Relaxed structures from a DFT study of interstitial Si at the C core of the basal 90° Shockley partial in SiC (P63mc)

They can include metastable forms and reference structures, such as a clean host or a free molecule. Learned potentials proposed many of the starting structures, and made any amorphous part.

The defect in the perfect supercell (C448Si449, charge -1, net moment 1 μB), relaxed in r2SCAN:
897
Lattice="18.6574 -20.1532 -1.5388 18.6574 20.1532 1.5388 0 0 12.3107" pbc="T T T"
Si 18.686 -20.115 -1.525
Si 17.774 -17.622 0.003
C 17.773 -15.729 0.002
Si 15.993 -15.114 0.001
Si 21.327 -15.11 0.002
C 15.993 -13.224 0.001
C 21.323 -13.223 0.002
Si 14.216 -12.597 0.001
Si 19.546 -12.593 0.001
Si 24.873 -12.597 0.002
C 14.216 -10.701 0.001
C 19.542 -10.699 0.001
C 24.866 -10.704 0.002
Si 10.665 -10.079 0.001
Si 15.992 -10.077 0.001
Si 21.318 -10.076 0.001
Si 26.642 -10.082 0.001
C 10.668 -8.19 0.001
C 15.992 -8.188 0.001
C 21.314 -8.188 0.001
C 26.632 -8.195 0.002
Si 7.119 -7.558 0.002
Si 12.443 -7.559 0.001
Si 17.767 -7.557 0.001
Si 23.09 -7.558 0.001
Si 28.408 -7.565 0.003
C 7.13 -5.664 0.003
C 12.446 -5.664 0.001
C 17.767 -5.663 0.001
C 23.087 -5.663 0.001
C 28.392 -5.668 0.008
Si 5.357 -5.038 0.006
Si 10.672 -5.04 0.001
Si 15.993 -5.039 0.001
Si 21.315 -5.038 0.001
Si 26.629 -5.04 0.003
C 10.671 -3.151 0.001
C 15.994 -3.151 0.001
C 26.638 -3.15 0.001
C 5.353 -3.149 0.004
C 21.316 -3.15 0.001
Si 3.577 -2.515 0.005
Si 8.896 -2.52 0.002
Si 14.219 -2.52 0.001
Si 19.543 -2.518 0.001
Si 24.867 -2.519 0.001
Si 30.195 -2.514 0.009
C 3.568 -0.619 0.003
C 8.893 -0.625 0.001
C 14.219 -0.625 0.001
C 19.544 -0.624 0.001
C 24.871 -0.624 0.001
C 30.204 -0.621 -0.001
Si 5.342 0.002 0.002
Si 10.668 -0.002 0.001
Si 15.995 -0.001 0.001
Si 21.322 0 0.001
Si 26.652 -0.002 0.001
Si 31.843 -5.041 0.071
C 31.945 -3.151 0.053
C 35.58 -0.531 0.05
C 18.664 -18.257 1.541
Si 20.44 -17.629 1.54
C 15.104 -15.73 1.543
C 20.438 -15.734 1.54
Si 18.66 -15.111 1.541
C 13.327 -13.226 1.54
C 18.658 -13.223 1.54
C 23.986 -13.227 1.541
Si 16.881 -12.594 1.54
Si 22.21 -12.594 1.541
C 11.552 -10.702 1.54
C 16.879 -10.699 1.54
C 22.205 -10.7 1.54
Si 13.329 -10.079 1.54
Si 18.655 -10.076 1.54
Si 23.98 -10.078 1.54
C 8.006 -8.19 1.541
C 13.33 -8.19 1.54
C 18.653 -8.188 1.54
C 23.974 -8.19 1.541
C 29.291 -8.202 1.543
Si 9.782 -7.559 1.54
Si 15.105 -7.558 1.54
Si 20.428 -7.557 1.54
Si 25.75 -7.559 1.541
C 9.787 -5.664 1.541
C 15.107 -5.663 1.54
C 20.426 -5.662 1.539
C 25.741 -5.665 1.542
Si 8.013 -5.04 1.542
Si 13.333 -5.04 1.54
Si 18.654 -5.038 1.539
Si 23.972 -5.039 1.54
C 8.012 -3.151 1.541
C 13.333 -3.151 1.54
C 29.291 -3.15 1.545
C 18.654 -3.15 1.539
C 23.977 -3.15 1.54
Si 6.236 -2.518 1.543
Si 11.558 -2.52 1.54
Si 16.881 -2.519 1.54
Si 22.205 -2.518 1.54
Si 27.526 -2.519 1.543
Si 32.868 -2.513 1.544
C 6.231 -0.623 1.541
C 11.556 -0.626 1.54
C 16.881 -0.625 1.54
C 22.207 -0.624 1.54
C 27.536 -0.623 1.54
C 32.884 -0.616 1.542
Si 2.685 0.008 1.545
Si 8.005 -0.001 1.54
Si 13.331 -0.002 1.54
Si 18.658 0 1.54
Si 23.986 0 1.54
Si 29.321 -0.004 1.537
C 2.678 1.897 1.541
C 8.003 1.887 1.54
C 13.331 1.886 1.54
C 18.659 1.888 1.54
C 23.988 1.888 1.54
C 29.32 1.887 1.54
Si 4.452 2.523 1.541
Si 9.778 2.517 1.54
Si 15.107 2.518 1.54
Si 20.436 2.52 1.54
Si 25.767 2.518 1.54
Si 31.101 2.511 1.536
C 4.447 4.417 1.54
C 9.775 4.409 1.541
C 15.106 4.411 1.54
C 20.437 4.414 1.54
C 25.767 4.413 1.54
C 31.098 4.411 1.539
Si 7.998 5.035 1.54
Si 13.328 5.034 1.539
Si 18.66 5.038 1.54
Si 23.991 5.037 1.54
Si 29.322 5.034 1.54
C 7.992 6.921 1.541
C 13.324 6.92 1.539
C 18.661 6.925 1.54
C 23.992 6.926 1.54
C 29.321 6.924 1.54
Si 11.541 7.543 1.54
Si 16.883 7.556 1.538
Si 22.215 7.558 1.54
Si 27.546 7.555 1.54
C 11.528 9.427 1.539
C 16.885 9.449 1.538
C 22.218 9.452 1.54
C 27.547 9.45 1.54
Si 13.302 10.046 1.537
Si 18.664 10.077 1.54
Si 23.994 10.076 1.541
C 13.273 11.908 1.538
C 18.674 11.963 1.541
C 24.001 11.964 1.542
Si 20.459 12.597 1.547
C 30.986 -5.677 1.595
Si 29.253 -5.039 1.565
C 0.915 -0.608 1.551
Si 34.657 0.033 1.56
C 34.65 1.915 1.551
Si 15.046 12.518 1.586
C 20.546 14.489 1.578
Si 18.799 15.117 1.609
C 18.732 17.034 1.556
Si 16.956 17.756 1.602
C 14.846 14.307 1.761
Si 15.992 15.116 3.02
Si 17.771 -17.629 3.079
C 17.771 -15.733 3.079
Si 15.993 -15.11 3.079
Si 21.325 -15.113 3.079
C 15.994 -13.222 3.079
C 21.322 -13.225 3.079
Si 14.216 -12.596 3.079
Si 19.545 -12.593 3.079
Si 24.874 -12.596 3.079
C 14.216 -10.701 3.079
C 19.542 -10.699 3.079
C 24.868 -10.703 3.079
Si 10.666 -10.079 3.079
Si 15.992 -10.077 3.079
Si 21.317 -10.076 3.079
Si 26.644 -10.08 3.079
C 10.669 -8.19 3.079
C 15.992 -8.189 3.079
C 21.313 -8.188 3.079
C 26.634 -8.193 3.08
Si 7.121 -7.559 3.081
Si 12.444 -7.559 3.079
Si 17.767 -7.557 3.079
Si 23.088 -7.557 3.078
Si 28.41 -7.561 3.081
C 7.134 -5.664 3.085
C 12.448 -5.664 3.079
C 17.767 -5.662 3.078
C 23.082 -5.663 3.078
C 28.38 -5.668 3.096
Si 5.362 -5.038 3.089
Si 10.674 -5.04 3.079
Si 15.993 -5.039 3.079
Si 21.312 -5.038 3.078
Si 26.621 -5.04 3.087
Si 31.971 -5.045 3.076
C 10.673 -3.151 3.079
C 15.994 -3.151 3.079
C 26.634 -3.15 3.082
C 31.981 -3.154 3.082
C 5.356 -3.148 3.085
C 21.315 -3.149 3.078
Si 3.581 -2.513 3.087
Si 8.898 -2.519 3.079
Si 14.219 -2.52 3.079
Si 19.542 -2.518 3.078
Si 24.865 -2.518 3.08
Si 30.202 -2.526 3.076
C 3.574 -0.618 3.083
C 8.895 -0.625 3.079
C 14.219 -0.625 3.079
C 19.544 -0.624 3.079
C 24.871 -0.623 3.079
C 30.208 -0.627 3.077
C 35.55 -0.617 3.086
Si 0.01 0.007 3.083
Si 5.345 0.003 3.081
Si 10.669 -0.002 3.079
Si 15.994 -0.001 3.079
Si 21.321 0 3.079
Si 26.652 -0.002 3.079
Si 31.989 -0.003 3.076
C 5.34 1.891 3.08
C 10.667 1.886 3.079
C 15.995 1.887 3.079
C 21.323 1.888 3.079
C 26.653 1.888 3.079
C 31.986 1.89 3.08
Si 7.115 2.519 3.08
Si 12.443 2.517 3.079
Si 17.771 2.519 3.079
Si 23.101 2.519 3.079
Si 28.433 2.516 3.078
Si 33.76 2.529 3.083
C 7.111 4.413 3.08
C 12.44 4.41 3.079
C 17.771 4.412 3.078
C 23.102 4.414 3.079
C 28.432 4.412 3.079
Si 5.334 5.039 3.079
Si 10.662 5.033 3.08
Si 15.994 5.036 3.078
Si 21.326 5.038 3.079
Si 26.657 5.035 3.079
Si 31.984 5.037 3.079
C 10.657 6.917 3.081
C 15.994 6.922 3.078
C 21.327 6.926 3.079
C 26.657 6.925 3.079
Si 8.88 7.553 3.079
Si 14.214 7.551 3.079
Si 19.549 7.557 3.079
Si 24.881 7.556 3.079
Si 30.209 7.556 3.079
C 8.872 9.444 3.08
C 14.212 9.439 3.078
C 19.552 9.45 3.08
C 24.883 9.451 3.079
Si 10.648 10.068 3.078
Si 15.997 10.056 3.086
Si 21.33 10.074 3.082
Si 26.659 10.074 3.079
C 16.003 11.926 3.092
C 21.34 11.96 3.085
Si 12.408 12.588 3.082
Si 17.773 12.584 3.076
Si 23.117 12.595 3.084
C 17.793 14.476 3.073
C 23.148 14.489 3.095
Si 21.384 15.118 3.108
C 15.998 17.024 3.067
C 21.363 17.008 3.093
Si 19.592 17.651 3.098
C 18.663 -18.258 4.617
Si 20.44 -17.63 4.618
C 15.104 -15.731 4.615
C 20.438 -15.735 4.618
Si 18.659 -15.111 4.617
C 13.328 -13.226 4.618
C 18.658 -13.223 4.617
C 23.986 -13.227 4.617
Si 16.881 -12.594 4.618
Si 22.21 -12.594 4.617
C 11.553 -10.702 4.618
C 16.879 -10.699 4.618
C 22.204 -10.701 4.617
Si 13.329 -10.079 4.618
Si 18.654 -10.076 4.618
Si 23.98 -10.078 4.617
C 8.008 -8.192 4.618
C 13.33 -8.19 4.618
C 18.653 -8.188 4.617
C 23.972 -8.191 4.617
C 29.307 -8.191 4.616
Si 9.783 -7.559 4.618
Si 15.105 -7.558 4.618
Si 20.428 -7.557 4.617
Si 25.747 -7.559 4.617
C 9.792 -5.665 4.618
C 15.107 -5.663 4.618
C 20.426 -5.662 4.617
C 25.729 -5.665 4.618
C 31.08 -5.666 4.615
Si 8.02 -5.039 4.618
Si 13.333 -5.04 4.618
Si 18.653 -5.038 4.617
Si 23.966 -5.038 4.618
Si 29.299 -5.044 4.616
C 8.016 -3.15 4.618
C 13.333 -3.151 4.618
C 29.309 -3.154 4.617
C 18.654 -3.15 4.617
C 23.973 -3.149 4.617
Si 6.242 -2.516 4.618
Si 11.558 -2.52 4.618
Si 16.88 -2.519 4.618
Si 22.202 -2.518 4.617
Si 27.533 -2.522 4.617
Si 32.871 -2.526 4.616
C 0.903 -0.62 4.618
C 6.236 -0.622 4.618
C 11.557 -0.626 4.618
C 16.881 -0.625 4.618
C 22.207 -0.623 4.617
C 27.539 -0.626 4.617
C 32.876 -0.626 4.617
Si 2.678 0.004 4.618
Si 8.008 0 4.618
Si 13.332 -0.002 4.618
Si 18.658 0 4.617
Si 23.985 0 4.617
Si 29.321 -0.006 4.617
Si 34.654 -0.001 4.618
C 2.673 1.893 4.618
C 8.004 1.888 4.618
C 13.331 1.886 4.617
C 18.659 1.888 4.617
C 23.988 1.889 4.617
C 29.319 1.886 4.618
C 34.652 1.894 4.618
Si 4.449 2.521 4.618
Si 9.779 2.518 4.618
Si 15.107 2.518 4.617
Si 20.436 2.519 4.617
Si 25.767 2.518 4.618
Si 31.097 2.516 4.618
C 4.445 4.416 4.618
C 9.775 4.41 4.619
C 15.105 4.41 4.617
C 20.437 4.413 4.617
C 25.767 4.413 4.618
C 31.096 4.414 4.618
Si 7.998 5.036 4.618
Si 13.328 5.035 4.618
Si 18.66 5.036 4.617
Si 23.991 5.036 4.618
Si 29.321 5.035 4.618
C 7.993 6.923 4.618
C 13.325 6.92 4.618
C 18.662 6.922 4.618
C 23.992 6.925 4.618
C 29.321 6.925 4.618
Si 11.548 7.555 4.617
Si 16.884 7.551 4.62
Si 22.216 7.556 4.618
Si 27.546 7.555 4.618
C 11.545 9.447 4.616
C 16.887 9.438 4.623
C 22.219 9.449 4.619
C 27.547 9.45 4.618
Si 13.325 10.075 4.614
Si 18.661 10.073 4.62
Si 23.996 10.074 4.619
C 13.321 11.962 4.613
C 18.665 11.96 4.62
C 24.002 11.962 4.621
Si 15.103 12.602 4.609
Si 20.442 12.595 4.62
C 15.109 14.498 4.609
C 20.452 14.492 4.621
Si 18.664 15.113 4.62
C 18.671 17.007 4.616
Si 16.882 17.636 4.619
C 28.384 -5.668 6.139
Si 5.361 -5.038 6.149
Si 26.623 -5.04 6.148
Si 3.579 -2.513 6.15
Si 15.985 15.114 6.149
Si 17.773 -17.623 6.155
C 17.773 -15.73 6.155
Si 15.993 -15.114 6.157
Si 21.327 -15.111 6.155
C 15.993 -13.224 6.157
C 21.323 -13.223 6.155
Si 14.216 -12.597 6.157
Si 19.545 -12.593 6.156
Si 24.874 -12.596 6.155
C 14.216 -10.701 6.157
C 19.542 -10.699 6.156
C 24.868 -10.703 6.155
Si 10.666 -10.08 6.157
Si 15.992 -10.077 6.157
Si 21.317 -10.076 6.156
Si 26.644 -10.08 6.155
C 10.669 -8.191 6.157
C 15.992 -8.189 6.157
C 21.313 -8.188 6.156
C 26.635 -8.193 6.154
Si 7.121 -7.559 6.155
Si 12.444 -7.559 6.157
Si 17.767 -7.557 6.157
Si 23.088 -7.557 6.156
Si 28.411 -7.561 6.152
C 7.133 -5.664 6.152
C 12.448 -5.664 6.157
C 17.767 -5.662 6.156
C 23.082 -5.663 6.157
Si 10.674 -5.04 6.157
Si 15.993 -5.039 6.157
Si 21.312 -5.038 6.157
Si 31.967 -5.045 6.152
C 10.673 -3.151 6.157
C 15.994 -3.151 6.157
C 26.635 -3.151 6.153
C 31.983 -3.154 6.152
C 5.355 -3.148 6.152
C 21.315 -3.149 6.157
Si 8.899 -2.519 6.157
Si 14.219 -2.52 6.157
Si 19.542 -2.518 6.157
Si 24.865 -2.519 6.155
Si 30.203 -2.526 6.158
C 3.574 -0.618 6.153
C 8.895 -0.625 6.157
C 14.219 -0.625 6.156
C 19.544 -0.624 6.156
C 24.871 -0.624 6.156
C 30.208 -0.627 6.158
C 35.548 -0.621 6.152
Si 0.01 0.004 6.154
Si 5.345 0.003 6.155
Si 10.669 -0.002 6.157
Si 15.994 -0.001 6.157
Si 21.321 0 6.156
Si 26.652 -0.002 6.156
Si 31.989 -0.004 6.159
C 5.34 1.891 6.156
C 10.668 1.886 6.157
C 15.995 1.887 6.156
C 21.323 1.888 6.156
C 26.653 1.888 6.156
C 31.986 1.889 6.155
Si 7.115 2.52 6.156
Si 12.443 2.517 6.156
Si 17.771 2.519 6.156
Si 23.101 2.519 6.156
Si 28.433 2.515 6.157
Si 33.76 2.529 6.153
C 7.111 4.413 6.156
C 12.44 4.41 6.156
C 17.771 4.412 6.156
C 23.102 4.413 6.156
C 28.432 4.412 6.157
Si 5.333 5.039 6.156
Si 10.663 5.036 6.156
Si 15.993 5.034 6.156
Si 21.326 5.037 6.156
Si 26.657 5.035 6.157
Si 31.984 5.037 6.157
C 10.659 6.923 6.156
C 15.992 6.918 6.156
C 21.327 6.924 6.157
C 26.657 6.924 6.157
Si 8.883 7.556 6.156
Si 14.215 7.555 6.156
Si 19.55 7.556 6.157
Si 24.881 7.555 6.157
Si 30.209 7.555 6.157
C 8.878 9.449 6.156
C 14.214 9.448 6.155
C 19.553 9.449 6.157
C 24.884 9.449 6.157
Si 10.656 10.075 6.155
Si 15.993 10.075 6.155
Si 21.329 10.075 6.157
Si 26.66 10.073 6.157
C 15.991 11.963 6.154
C 21.334 11.964 6.158
Si 12.431 12.596 6.153
Si 17.769 12.595 6.156
Si 23.111 12.595 6.157
C 17.773 14.492 6.159
C 23.118 14.491 6.158
Si 21.336 15.117 6.158
C 15.998 17.004 6.158
C 21.341 17.007 6.157
Si 19.557 17.636 6.156
C 30.997 -5.679 7.64
Si 18.685 -20.116 7.682
C 18.677 -18.236 7.693
Si 20.448 -17.619 7.695
C 15.106 -15.737 7.696
C 20.443 -15.727 7.695
Si 18.661 -15.111 7.696
C 13.329 -13.228 7.696
C 18.659 -13.222 7.695
C 23.987 -13.227 7.694
Si 16.881 -12.595 7.696
Si 22.21 -12.593 7.694
C 11.553 -10.703 7.696
C 16.879 -10.7 7.695
C 22.205 -10.7 7.694
Si 13.329 -10.079 7.696
Si 18.655 -10.076 7.695
Si 23.98 -10.078 7.694
C 8.006 -8.19 7.695
C 13.33 -8.19 7.696
C 18.653 -8.188 7.695
C 23.974 -8.19 7.694
C 29.293 -8.202 7.691
Si 9.782 -7.559 7.695
Si 15.105 -7.558 7.696
Si 20.428 -7.557 7.695
Si 25.75 -7.559 7.693
C 9.788 -5.664 7.695
C 15.107 -5.663 7.696
C 20.426 -5.662 7.696
C 25.742 -5.665 7.692
Si 8.013 -5.04 7.694
Si 13.333 -5.04 7.696
Si 18.654 -5.038 7.696
Si 23.973 -5.039 7.694
Si 29.258 -5.04 7.671
C 8.012 -3.151 7.694
C 13.333 -3.151 7.696
C 29.292 -3.152 7.689
C 18.654 -3.15 7.695
C 23.977 -3.15 7.695
Si 6.237 -2.518 7.693
Si 11.558 -2.52 7.696
Si 16.881 -2.519 7.696
Si 22.205 -2.518 7.695
Si 27.527 -2.52 7.692
Si 32.87 -2.516 7.693
C 0.915 -0.61 7.686
C 6.232 -0.623 7.695
C 11.556 -0.626 7.696
C 16.881 -0.625 7.695
C 22.207 -0.624 7.695
C 27.537 -0.624 7.695
C 32.886 -0.619 7.693
Si 2.684 0.008 7.691
Si 8.006 0 7.695
Si 13.332 -0.002 7.695
Si 18.658 0 7.695
Si 23.986 -0.001 7.695
Si 29.321 -0.004 7.698
Si 34.658 0.03 7.678
C 2.677 1.897 7.694
C 8.004 1.887 7.695
C 13.331 1.886 7.695
C 18.659 1.888 7.695
C 23.988 1.888 7.695
C 29.32 1.887 7.695
C 34.651 1.913 7.686
Si 4.451 2.523 7.694
Si 9.778 2.518 7.695
Si 15.107 2.518 7.695
Si 20.436 2.519 7.695
Si 25.767 2.517 7.695
Si 31.102 2.51 7.7
C 4.447 4.417 7.695
C 9.775 4.41 7.694
C 15.105 4.41 7.695
C 20.437 4.413 7.695
C 25.767 4.413 7.695
C 31.098 4.411 7.696
Si 7.998 5.036 7.694
Si 13.328 5.035 7.695
Si 18.66 5.036 7.695
Si 23.991 5.036 7.695
Si 29.323 5.033 7.696
C 7.993 6.923 7.694
C 13.325 6.921 7.694
C 18.661 6.922 7.695
C 23.992 6.925 7.695
C 29.322 6.924 7.696
Si 11.548 7.555 7.695
Si 16.883 7.551 7.692
Si 22.216 7.556 7.695
Si 27.546 7.554 7.696
C 11.545 9.447 7.695
C 16.886 9.44 7.689
C 22.219 9.45 7.694
C 27.547 9.45 7.696
Si 13.324 10.074 7.695
Si 18.661 10.075 7.694
Si 23.996 10.074 7.694
C 13.32 11.961 7.694
C 18.663 11.964 7.696
C 24.002 11.962 7.693
Si 15.102 12.596 7.695
Si 20.442 12.596 7.695
C 15.103 14.493 7.69
C 20.448 14.493 7.696
Si 18.66 15.116 7.699
C 18.671 17.007 7.696
Si 16.884 17.632 7.698
Si 17.773 -17.628 9.234
C 17.773 -15.731 9.234
Si 15.994 -15.115 9.234
Si 21.329 -15.108 9.234
C 15.993 -13.224 9.234
C 21.324 -13.221 9.234
Si 14.216 -12.597 9.234
Si 19.546 -12.593 9.234
Si 24.873 -12.597 9.233
C 14.216 -10.702 9.234
C 19.542 -10.699 9.234
C 24.866 -10.704 9.233
Si 10.666 -10.08 9.234
Si 15.992 -10.078 9.234
Si 21.318 -10.076 9.234
Si 26.642 -10.082 9.233
C 10.668 -8.19 9.234
C 15.992 -8.189 9.234
C 21.314 -8.188 9.234
C 26.633 -8.195 9.232
Si 7.12 -7.558 9.233
Si 12.443 -7.559 9.234
Si 17.767 -7.557 9.234
Si 23.09 -7.558 9.233
Si 28.408 -7.565 9.231
C 7.13 -5.664 9.233
C 12.446 -5.664 9.234
C 17.767 -5.663 9.234
C 23.087 -5.663 9.234
C 28.393 -5.669 9.225
Si 5.357 -5.038 9.23
Si 10.672 -5.04 9.234
Si 15.993 -5.039 9.234
Si 21.315 -5.038 9.234
Si 26.629 -5.04 9.231
Si 31.851 -5.036 9.163
C 10.671 -3.151 9.234
C 15.994 -3.151 9.234
C 26.638 -3.151 9.233
C 31.944 -3.151 9.181
C 5.354 -3.149 9.232
C 21.316 -3.15 9.234
Si 3.578 -2.515 9.23
Si 8.896 -2.52 9.234
Si 14.219 -2.52 9.234
Si 19.543 -2.518 9.234
Si 24.868 -2.519 9.234
Si 30.194 -2.514 9.226
C 3.569 -0.619 9.233
C 8.893 -0.625 9.234
C 14.219 -0.626 9.234
C 19.544 -0.624 9.234
C 24.871 -0.624 9.234
C 30.204 -0.622 9.236
C 35.58 -0.54 9.186
Si 5.343 0.002 9.234
Si 10.668 -0.002 9.234
Si 15.995 -0.001 9.234
Si 21.322 0 9.234
Si 26.652 -0.002 9.234
C 5.34 1.891 9.233
C 10.667 1.886 9.234
C 15.995 1.887 9.234
C 21.323 1.888 9.234
C 26.653 1.888 9.234
C 31.99 1.878 9.236
Si 7.115 2.519 9.233
Si 12.442 2.517 9.234
Si 17.771 2.519 9.234
Si 23.101 2.519 9.234
Si 28.433 2.516 9.235
Si 33.764 2.516 9.238
C 7.111 4.413 9.233
C 12.44 4.41 9.233
C 17.771 4.412 9.234
C 23.102 4.414 9.234
C 28.432 4.412 9.234
Si 5.334 5.039 9.233
Si 10.662 5.033 9.232
Si 15.994 5.036 9.234
Si 21.326 5.038 9.234
Si 26.657 5.035 9.234
Si 31.987 5.034 9.235
C 10.657 6.918 9.231
C 15.994 6.923 9.234
C 21.327 6.926 9.234
C 26.657 6.925 9.234
Si 8.88 7.553 9.233
Si 14.214 7.552 9.232
Si 19.549 7.557 9.233
Si 24.881 7.556 9.234
Si 30.21 7.554 9.235
C 8.872 9.445 9.232
C 14.212 9.441 9.233
C 19.552 9.45 9.232
C 24.883 9.451 9.234
Si 10.649 10.068 9.233
Si 15.997 10.058 9.226
Si 21.33 10.075 9.232
Si 26.66 10.074 9.234
C 16 11.93 9.219
C 21.338 11.962 9.229
Si 12.409 12.586 9.226
Si 17.77 12.589 9.24
Si 23.116 12.595 9.23
C 23.144 14.49 9.22
Si 21.379 15.119 9.21
C 21.36 17.009 9.222
Si 19.587 17.648 9.217
Si 32.004 -0.029 9.255
C 17.776 14.489 9.254
Si 15.975 15.105 9.255
C 16.002 17.007 9.255
C 14.892 14.336 10.57
Si 15.056 12.527 10.73
C 20.531 14.494 10.737
Si 18.779 15.126 10.719
Si 16.958 17.744 10.716
C 18.678 -18.235 10.775
Si 20.448 -17.618 10.773
C 15.106 -15.737 10.773
C 20.443 -15.727 10.773
Si 18.661 -15.111 10.773
C 13.328 -13.228 10.773
C 18.659 -13.222 10.773
C 23.987 -13.227 10.773
Si 16.881 -12.595 10.773
Si 22.21 -12.593 10.773
C 11.553 -10.703 10.773
C 16.879 -10.7 10.773
C 22.205 -10.7 10.773
Si 13.329 -10.079 10.773
Si 18.655 -10.076 10.773
Si 23.981 -10.078 10.773
C 8.006 -8.19 10.773
C 13.33 -8.19 10.773
C 18.653 -8.188 10.773
C 23.975 -8.19 10.773
C 29.281 -8.212 10.772
Si 9.781 -7.559 10.773
Si 15.105 -7.558 10.773
Si 20.429 -7.557 10.773
Si 25.75 -7.56 10.772
C 9.787 -5.664 10.773
C 15.107 -5.663 10.773
C 20.428 -5.662 10.773
C 25.744 -5.665 10.772
C 31.015 -5.704 10.77
Si 8.012 -5.04 10.773
Si 13.332 -5.04 10.773
Si 18.654 -5.038 10.773
Si 23.974 -5.039 10.773
Si 29.27 -5.047 10.772
C 8.011 -3.151 10.773
C 13.332 -3.151 10.773
C 23.977 -3.15 10.773
C 29.305 -3.154 10.773
C 18.655 -3.15 10.773
Si 32.918 -2.738 10.771
Si 6.235 -2.519 10.773
Si 11.557 -2.52 10.773
Si 16.881 -2.519 10.773
Si 22.205 -2.519 10.773
Si 27.533 -2.521 10.773
C 32.888 -0.682 10.773
C 0.902 -0.599 10.772
C 6.23 -0.624 10.773
C 11.556 -0.626 10.773
C 16.882 -0.625 10.773
C 22.208 -0.624 10.773
C 27.537 -0.625 10.773
Si 2.68 0.01 10.773
Si 8.005 -0.001 10.773
Si 13.331 -0.002 10.773
Si 18.658 0 10.773
Si 23.986 -0.001 10.773
Si 29.319 -0.002 10.773
Si 34.658 -0.026 10.773
C 2.679 1.899 10.773
C 8.003 1.887 10.773
C 13.331 1.886 10.773
C 18.659 1.888 10.773
C 23.988 1.888 10.773
C 29.319 1.889 10.773
C 34.657 1.887 10.773
Si 4.452 2.523 10.773
Si 9.778 2.517 10.772
Si 15.107 2.518 10.773
Si 20.436 2.52 10.773
Si 25.767 2.518 10.773
Si 31.103 2.51 10.773
C 4.448 4.418 10.773
C 9.774 4.409 10.772
C 15.105 4.411 10.773
C 20.437 4.414 10.773
C 25.767 4.413 10.773
C 31.098 4.411 10.773
Si 7.998 5.035 10.772
Si 13.328 5.034 10.773
Si 18.66 5.038 10.773
Si 23.991 5.037 10.773
Si 29.323 5.033 10.773
C 7.992 6.921 10.771
C 13.324 6.92 10.773
C 18.661 6.925 10.773
C 23.992 6.926 10.773
C 29.322 6.924 10.773
Si 11.542 7.545 10.772
Si 16.883 7.557 10.774
Si 22.215 7.558 10.773
Si 27.546 7.555 10.773
C 11.53 9.43 10.772
C 16.885 9.449 10.773
C 22.218 9.452 10.773
C 27.547 9.45 10.773
Si 13.306 10.05 10.773
Si 18.663 10.077 10.772
Si 23.995 10.076 10.772
C 13.28 11.917 10.77
C 18.673 11.962 10.771
C 24.001 11.964 10.772
Si 20.455 12.6 10.766
C 18.717 17.025 10.753
Si 32.003 -0.028 12.291
C 5.34 1.89 12.312
C 10.666 1.885 12.312
C 15.995 1.887 12.312
C 21.323 1.888 12.312
C 26.653 1.888 12.312
C 31.99 1.879 12.31
Si 7.115 2.519 12.312
Si 12.442 2.517 12.312
Si 17.771 2.519 12.312
Si 23.101 2.519 12.312
Si 28.433 2.516 12.311
Si 33.764 2.517 12.309
C 7.111 4.412 12.312
C 12.44 4.409 12.311
C 17.772 4.412 12.312
C 23.102 4.414 12.312
C 28.432 4.413 12.312
Si 5.335 5.039 12.312
Si 10.661 5.03 12.311
Si 15.994 5.035 12.311
Si 21.326 5.038 12.312
Si 26.657 5.035 12.312
Si 31.987 5.034 12.311
C 10.655 6.913 12.311
C 15.994 6.921 12.311
C 21.327 6.926 12.312
C 26.657 6.925 12.312
Si 8.878 7.55 12.311
Si 14.217 7.553 12.311
Si 19.55 7.558 12.312
Si 24.881 7.557 12.312
Si 30.21 7.554 12.312
C 8.866 9.44 12.311
C 14.214 9.444 12.31
C 19.553 9.451 12.311
C 24.882 9.452 12.312
Si 10.642 10.059 12.311
Si 15.995 10.086 12.311
Si 21.329 10.078 12.311
Si 26.659 10.074 12.312
C 15.986 11.992 12.312
C 21.338 11.968 12.311
Si 12.399 12.56 12.31
Si 17.793 12.611 12.31
Si 23.116 12.598 12.312
C 18.131 14.463 12.3
C 23.138 14.492 12.311
Si 14.925 14.947 12.305
Si 21.369 15.118 12.31
C 21.357 17.008 12.31
C 16.198 17.356 12.301
Si 19.587 17.66 12.31
Si 16.815 15.643 12.603
